Relaxed crystal structures

Mg6Sn2Sb (P-3m1), relaxed in r2SCAN:
{"group": "P-3m1", "cell": {"a": 4.831, "c": 11.549}, "sites": [["Sb", "1a", 0, 0, 0], ["Sn", "2d", "1/3", "2/3", 0.3325], ["Mg", "2c", 0, 0, 0.2579], ["Mg", "2d", "1/3", "2/3", 0.0851], ["Mg", "2d", "1/3", "2/3", 0.5855]]}

Mg6GaSi2 (P-3m1), relaxed in r2SCAN:
{"group": "P-3m1", "cell": {"a": 4.477, "c": 11.134}, "sites": [["Ga", "1a", 0, 0, 0], ["Si", "2d", "1/3", "2/3", 0.3358], ["Mg", "2c", 0, 0, 0.2512], ["Mg", "2d", "1/3", "2/3", 0.0885], ["Mg", "2d", "1/3", "2/3", 0.5824]]}

Mg6Ga2N (P4/mmm), relaxed in r2SCAN:
{"group": "P4/mmm", "cell": {"a": 4.29, "c": 8.485}, "sites": [["Mg", "2e", 0, 0.5, 0.5], ["Mg", "2f", 0, 0.5, 0], ["Mg", "2g", 0, 0, 0.2457], ["Ga", "2h", 0.5, 0.5, 0.2676], ["N", "1a", 0, 0, 0]]}

Mg6Ga2N (P4/mbm), no spin, relaxed in r2SCAN:
{"group": "P4/mbm", "cell": {"a": 6.059, "c": 8.51}, "sites": [["N", "2a", 0, 0, 0], ["Mg", "4e", 0, 0, 0.2451], ["Ga", "4f", 0, 0.5, 0.2702], ["Mg", "4g", 0.2243, 0.7243, 0], ["Mg", "4h", 0.2488, 0.7488, 0.5]]}

Mg6B2N (P-3m1), relaxed in r2SCAN:
{"group": "P-3m1", "cell": {"a": 3.15, "c": 16.362}, "sites": [["B", "2d", "1/3", "2/3", 0.001], ["Mg", "2c", 0, 0, 0.1005], ["Mg", "2d", "1/3", "2/3", 0.2628], ["Mg", "2d", "1/3", "2/3", 0.5634], ["N", "1b", 0, 0, 0.5]]}

Mg6B2N (P-6m2), relaxed in r2SCAN:
{"group": "P-6m2", "cell": {"a": 3.147, "c": 32.458}, "sites": [["Mg", "1a", 0, 0, 0], ["B", "2h", "1/3", "2/3", 0.0533], ["B", "2i", "2/3", "1/3", 0.0528], ["Mg", "2g", 0, 0, 0.103], ["Mg", "2h", "1/3", "2/3", 0.1856], ["Mg", "2g", 0, 0, 0.2708], ["N", "2h", "1/3", "2/3", 0.3031], ["Mg", "2i", "2/3", "1/3", 0.3347], ["Mg", "2h", "1/3", "2/3", 0.4196], ["Mg", "1f", "2/3", "1/3", 0.5]]}

Mg6B2N (P-6m2), relaxed in PBEsol:
{"group": "P-6m2", "cell": {"a": 3.127, "c": 32.86}, "sites": [["Mg", "1a", 0, 0, 0], ["B", "2h", "1/3", "2/3", 0.0534], ["B", "2i", "2/3", "1/3", 0.0532], ["Mg", "2g", 0, 0, 0.1113], ["N", "2h", "1/3", "2/3", 0.1472], ["Mg", "2i", "2/3", "1/3", 0.1758], ["Mg", "2h", "1/3", "2/3", 0.2604], ["Mg", "2i", "2/3", "1/3", 0.3409], ["Mg", "2h", "1/3", "2/3", 0.4206], ["Mg", "1f", "2/3", "1/3", 0.5]]}

Mg6B2N (P-6m2), relaxed in PBEsol:
{"group": "P-6m2", "cell": {"a": 3.149, "c": 32.409}, "sites": [["Mg", "1a", 0, 0, 0], ["B", "2h", "1/3", "2/3", 0.0532], ["B", "2i", "2/3", "1/3", 0.0528], ["Mg", "2g", 0, 0, 0.1031], ["Mg", "2h", "1/3", "2/3", 0.1855], ["Mg", "2g", 0, 0, 0.2703], ["N", "2h", "1/3", "2/3", 0.3029], ["Mg", "2i", "2/3", "1/3", 0.3348], ["Mg", "2h", "1/3", "2/3", 0.4192], ["Mg", "1f", "2/3", "1/3", 0.5]]}

LiMg6B2 (P-6m2), relaxed in PBEsol:
{"group": "P-6m2", "cell": {"a": 3.094, "c": 37.899}, "sites": [["Mg", "1a", 0, 0, 0], ["B", "2h", "1/3", "2/3", 0.0464], ["B", "2i", "2/3", "1/3", 0.0463], ["Li", "2g", 0, 0, 0.0841], ["Mg", "2h", "1/3", "2/3", 0.1537], ["Mg", "2g", 0, 0, 0.2231], ["Mg", "2h", "1/3", "2/3", 0.2924], ["Mg", "2g", 0, 0, 0.3614], ["Mg", "2h", "1/3", "2/3", 0.4307], ["Mg", "1b", 0, 0, 0.5]]}

Mg6BeB2 (P31m), relaxed in PBEsol:
{"group": "P31m", "cell": {"a": 5.686, "c": 10.943}, "sites": [["B", "1a", 0, 0, 0], ["B", "3c", 0.3148, 0, 0.0024], ["Be", "2b", "1/3", "2/3", -0.0009], ["Mg", "3c", 0.6657, 0, 0.1457], ["Mg", "3c", 0.3325, 0, 0.384], ["Mg", "1a", 0, 0, 0.6171], ["Mg", "2b", "1/3", "2/3", 0.6186], ["Mg", "3c", 0.6687, 0, 0.8548]]}

LiMg6B2 (P3m1), relaxed in PBEsol:
{"group": "P3m1", "cell": {"a": 3.099, "c": 37.746}, "sites": [["Li", "1a", 0, 0, 0], ["B", "1b", "1/3", "2/3", 0.0439], ["B", "1c", "2/3", "1/3", 0.0438], ["Li", "1a", 0, 0, 0.081], ["Mg", "1b", "1/3", "2/3", 0.15], ["Mg", "1a", 0, 0, 0.2196], ["Mg", "1b", "1/3", "2/3", 0.2886], ["Mg", "1a", 0, 0, 0.3574], ["Mg", "1b", "1/3", "2/3", 0.4265], ["Mg", "1a", 0, 0, 0.4956], ["Mg", "1b", "1/3", "2/3", 0.5648], ["Mg", "1a", 0, 0, 0.6339], ["Mg", "1b", "1/3", "2/3", 0.703], ["Mg", "1a", 0, 0, 0.7718], ["Mg", "1b", "1/3", "2/3", 0.8408], ["Mg", "1a", 0, 0, 0.9108], ["B", "1b", "1/3", "2/3", 0.9532], ["B", "1c", "2/3", "1/3", 0.9535]]}

Mg6B2N (P-6m2), relaxed in r2SCAN:
{"group": "P-6m2", "cell": {"a": 3.126, "c": 32.841}, "sites": [["Mg", "1a", 0, 0, 0], ["B", "2h", "1/3", "2/3", 0.0536], ["B", "2i", "2/3", "1/3", 0.0533], ["Mg", "2g", 0, 0, 0.1122], ["N", "2h", "1/3", "2/3", 0.1477], ["Mg", "2i", "2/3", "1/3", 0.1761], ["Mg", "2h", "1/3", "2/3", 0.2614], ["Mg", "2i", "2/3", "1/3", 0.3416], ["Mg", "2h", "1/3", "2/3", 0.4209], ["Mg", "1f", "2/3", "1/3", 0.5]]}
